Relaxed structures: Pm-3m K3OI(110) on Pm-3m BaSnO3(110)

2 cells of K3OI(110) on 3 of BaSnO3(110), with [1-10] along [1-11]; the film is strained by −4.0% and −4.0% in the plane and +2.6% along its normal. The learned potential PET-MAD placed the film on the substrate, for up to three pairs of terminations. DFT then relaxed up to 6 Å on each side of the interface, with the rest of the substrate held and the rest of the film rigid, and the same atoms of each slab alone.

The interface (21 Ba, 10 I, 30 K, 73 O and 21 Sn atoms), relaxed in r2SCAN+rVV10:
155
Lattice="4.1233 5.8312 0 -8.2465 5.8312 0 0 0 53.76" pbc="T T F"
O -6.184 4.471 6.744
O -2.061 4.47 6.744
O 2.063 4.471 6.744
Ba -4.122 5.684 7.752
Ba 0.001 5.684 7.752
Ba -4.122 11.515 7.752
O 0.001 2.621 7.896
O -4.122 8.452 7.896
O 0.001 8.452 7.896
Sn -2.06 2.974 7.993
Sn 2.063 2.974 7.993
Sn -2.06 8.805 7.993
O -6.185 7.136 9.192
O -2.061 7.136 9.192
O 2.062 7.136 9.192
O -2.065 4.23 9.564
O 2.058 4.23 9.564
O -2.065 10.061 9.564
O -0.001 0.017 10.823
Sn -6.185 5.826 10.827
O -4.124 5.848 10.823
Sn -2.062 5.826 10.827
O -0.001 5.848 10.823
Sn 2.061 5.826 10.827
Ba -0.002 2.889 10.874
Ba -4.126 8.72 10.874
Ba -0.003 8.72 10.874
O -2.062 1.458 12.296
O -6.185 4.373 12.296
O -2.062 4.373 12.296
O 2.062 4.373 12.296
O -6.185 7.289 12.296
O -2.062 7.289 12.296
Ba 0 0 13.754
O -4.123 2.916 13.754
Sn -2.062 2.916 13.754
O 0 2.916 13.754
Sn 2.062 2.916 13.754
Ba -4.123 5.831 13.754
Ba 0 5.831 13.754
O -4.123 8.747 13.754
Sn -2.062 8.747 13.754
O -2.062 1.458 15.212
O -6.185 4.373 15.212
O -2.062 4.373 15.212
O 2.062 4.373 15.212
O -6.185 7.289 15.212
O -2.062 7.289 15.212
O 0 0 16.67
Ba -4.123 2.916 16.67
Ba 0 2.916 16.67
Sn -6.185 5.831 16.67
O -4.123 5.831 16.67
Sn -2.062 5.831 16.67
O 0 5.831 16.67
Sn 2.062 5.831 16.67
Ba -4.123 8.747 16.67
O -2.062 1.458 18.127
O -6.185 4.373 18.127
O -2.062 4.373 18.127
O 2.062 4.373 18.127
O -6.185 7.289 18.127
O -2.062 7.289 18.127
Ba 0 0 19.585
O -4.123 2.916 19.585
Sn -2.062 2.916 19.585
O 0 2.916 19.585
Sn 2.062 2.916 19.585
Ba -4.123 5.831 19.585
Ba 0 5.831 19.585
O -4.123 8.747 19.585
Sn -2.062 8.747 19.585
O -2.062 1.458 21.043
O -6.185 4.373 21.043
O -2.062 4.373 21.043
O 2.062 4.373 21.043
O -6.185 7.289 21.043
O -2.062 7.289 21.043
O 0.004 0.015 22.535
Ba 0.005 2.894 22.482
Sn -6.174 5.828 22.5
O -4.121 5.821 22.523
Sn -2.062 5.822 22.515
O -0.006 5.818 22.541
Sn 2.052 5.817 22.503
Ba -4.121 8.707 22.481
Ba -0.011 8.706 22.486
O 2.09 4.243 23.81
O -2.097 4.275 23.879
O -2.058 10.112 23.866
O -6.152 7.194 24.086
O -2.079 7.197 24.087
O 2.045 7.175 24.088
Ba -4.086 11.611 25.336
Sn -2.074 2.945 25.404
Sn 2.077 3.016 25.422
Sn -2.082 8.832 25.432
O 0.014 2.673 25.475
Ba -4.106 5.746 25.464
Ba -0.034 5.685 25.555
O -0.031 8.421 25.59
O -4.121 8.476 25.552
O 2.101 4.609 26.591
O -6.159 4.523 26.73
O -2.116 4.357 26.769
K -0.242 8.853 28.349
K -4.566 10.934 28.617
K -1.126 3.16 29.241
K -5.397 5.864 29.544
O 0.589 1.192 30.019
I 0.747 5.91 30.174
O -3.456 4.221 30.269
I -3.256 8.506 30.357
K 1.699 2.779 31.772
K -2.295 5.649 31.94
K 3.813 5.756 32.029
K -0.245 8.641 32.096
K 0.716 5.662 33.782
K -3.429 8.563 33.828
O 2.755 4.197 33.912
I -1.324 2.758 34.035
I -5.485 5.679 34.001
O -1.342 7.115 33.998
K 1.742 2.748 35.829
K -2.382 5.663 35.829
K 3.803 5.663 35.829
K -0.32 8.579 35.829
O 0.711 1.29 37.735
K -1.351 2.748 37.735
O -3.412 4.206 37.735
K -5.474 5.663 37.735
I 0.711 5.663 37.735
I -3.412 8.579 37.735
K 1.742 2.748 39.642
K -2.382 5.663 39.642
K 3.803 5.663 39.642
K -0.32 8.579 39.642
I -1.351 2.748 41.548
O 2.772 4.206 41.548
I -5.474 5.663 41.548
K 0.711 5.663 41.548
O -1.351 7.121 41.548
K -3.412 8.579 41.548
K 3.84 5.714 43.36
K -0.283 8.63 43.36
K 1.8 2.833 43.581
K -2.323 5.749 43.581
O 0.667 1.228 45.316
O -3.456 4.143 45.316
K -1.152 3.029 45.39
I 0.822 5.82 45.353
K -5.276 5.944 45.39
I -3.301 8.736 45.353
K 3.825 5.697 47.017
K -0.298 8.613 47.017

The strained slab of Pm-3m K3OI(110) alone (10 I, 30 K and 10 O atoms), relaxed in r2SCAN+rVV10:
50
Lattice="4.1233 5.8312 0 -8.2465 5.8312 0 0 0 32" pbc="T T F"
K 3.768 5.603 6.77
K -0.347 8.515 6.77
K -1.156 3.006 8.289
K -5.278 5.923 8.267
O 0.654 1.191 8.372
O -3.47 4.108 8.373
I 0.819 5.799 8.433
I -3.303 8.715 8.425
K 1.783 2.785 10.168
K -2.342 5.703 10.168
K 3.853 5.71 10.377
K -0.276 8.632 10.379
I -1.325 2.767 12.174
O 2.762 4.174 12.165
I -5.451 5.681 12.176
K 0.721 5.662 12.176
O -1.362 7.09 12.166
K -3.405 8.572 12.176
K 1.737 2.727 14.078
K -2.386 5.642 14.078
K 3.799 5.642 14.078
K -0.324 8.558 14.078
O 0.707 1.269 15.984
K -1.355 2.727 15.984
O -3.417 4.185 15.984
K -5.478 5.642 15.984
I 0.707 5.642 15.984
I -3.417 8.558 15.984
K 1.737 2.727 17.891
K -2.386 5.642 17.891
K 3.799 5.642 17.891
K -0.324 8.558 17.891
I -1.355 2.727 19.798
O 2.768 4.185 19.798
I -5.478 5.642 19.798
K 0.707 5.642 19.798
O -1.355 7.1 19.798
K -3.417 8.558 19.798
K 3.836 5.693 21.61
K -0.287 8.609 21.61
K 1.796 2.812 21.83
K -2.327 5.728 21.83
O 0.663 1.206 23.565
K -1.157 3.008 23.639
O -3.461 4.122 23.565
I 0.818 5.799 23.602
K -5.28 5.923 23.639
I -3.305 8.715 23.602
K 3.821 5.676 25.266
K -0.302 8.592 25.266
